Relaxed crystal structures

SrCdPF (P4/nmm), relaxed in r2SCAN+rVV10:
{"group": "P4/nmm", "origin": 2, "cell": {"a": 4.2, "c": 9.014}, "sites": [["Sr", "2c", 0.25, 0.25, 0.1473], ["Cd", "2b", 0.75, 0.25, 0.5], ["P", "2c", 0.25, 0.25, 0.6855], ["F", "2a", 0.75, 0.25, 0]]}

SrCdAsF (P4/nmm), relaxed in r2SCAN+rVV10:
{"group": "P4/nmm", "origin": 2, "cell": {"a": 4.271, "c": 9.103}, "sites": [["Sr", "2c", 0.25, 0.25, 0.1426], ["Cd", "2b", 0.75, 0.25, 0.5], ["As", "2c", 0.25, 0.25, 0.6921], ["F", "2a", 0.75, 0.25, 0]]}

CaCdAsF (P4/nmm), relaxed in r2SCAN+rVV10:
{"group": "P4/nmm", "origin": 2, "cell": {"a": 4.15, "c": 8.828}, "sites": [["Ca", "2c", 0.25, 0.25, 0.132], ["Cd", "2b", 0.75, 0.25, 0.5], ["As", "2c", 0.25, 0.25, 0.7039], ["F", "2a", 0.75, 0.25, 0]]}

SrCdSbF (P4/nmm), relaxed in r2SCAN+rVV10:
{"group": "P4/nmm", "origin": 2, "cell": {"a": 4.449, "c": 9.399}, "sites": [["Sr", "2c", 0.25, 0.25, 0.1285], ["Cd", "2b", 0.75, 0.25, 0.5], ["Sb", "2c", 0.25, 0.25, 0.6995], ["F", "2a", 0.75, 0.25, 0]]}

Sr4Cd4SbAs3F4 (P4mm), relaxed in r2SCAN+rVV10:
{"group": "P4mm", "cell": {"a": 6.108, "c": 9.182}, "sites": [["Sr", "1a", 0, 0, 0.139], ["Sr", "1b", 0.5, 0.5, 0.1395], ["Sr", "2c", 0.5, 0, 0.862], ["Cd", "4d", 0.2539, 0.2539, 0.49], ["Sb", "1a", 0, 0, 0.6933], ["As", "1b", 0.5, 0.5, 0.6829], ["As", "2c", 0.5, 0, 0.3006], ["F", "4d", 0.2516, 0.2516, -0.0005]]}

Sr2Cd2SbAsF2 (Pmma), relaxed in r2SCAN:
{"group": "Pmma", "cell": {"a": 6.196, "b": 6.211, "c": 9.366}, "sites": [["Sr", "2e", 0.25, 0, 0.1338], ["Sr", "2f", 0.25, 0.5, 0.865], ["Cd", "4h", 0, 0.2587, 0.5], ["Sb", "2e", 0.25, 0, 0.6981], ["As", "2f", 0.25, 0.5, 0.312], ["F", "4g", 0, 0.2537, 0]]}

Sr2Cd2SbAsF2 (Pmma), relaxed in r2SCAN+rVV10:
{"group": "Pmma", "cell": {"a": 6.169, "b": 6.184, "c": 9.261}, "sites": [["Sr", "2e", 0.25, 0, 0.1343], ["Sr", "2f", 0.25, 0.5, 0.8645], ["Cd", "4h", 0, 0.2588, 0.5], ["Sb", "2e", 0.25, 0, 0.6996], ["As", "2f", 0.25, 0.5, 0.3098], ["F", "4g", 0, 0.2537, 0]]}

Sr2Cd2SbAsF2 (P4mm), relaxed in r2SCAN+rVV10:
{"group": "P4mm", "cell": {"a": 4.359, "c": 9.266}, "sites": [["Sr", "1a", 0, 0, 0.135], ["Sr", "1b", 0.5, 0.5, 0.8648], ["Cd", "2c", 0.5, 0, 0.48], ["Sb", "1a", 0, 0, 0.6852], ["As", "1b", 0.5, 0.5, 0.2937], ["F", "2c", 0.5, 0, -0.0013]]}

Sr2Cd2SbAsF2 (R3m), relaxed in r2SCAN+rVV10:
{"group": "R3m", "cell": {"a": 4.453, "c": 33.019}, "sites": [["Sr", "3a", 0, 0, 0.9564], ["Sr", "3a", 0, 0, 0.7197], ["Cd", "3a", 0, 0, 0.1361], ["Cd", "3a", 0, 0, 0.5282], ["Sb", "3a", 0, 0, 0.227], ["As", "3a", 0, 0, 0.4426], ["F", "3a", 0, 0, 0.029], ["F", "3a", 0, 0, 0.6468]]}
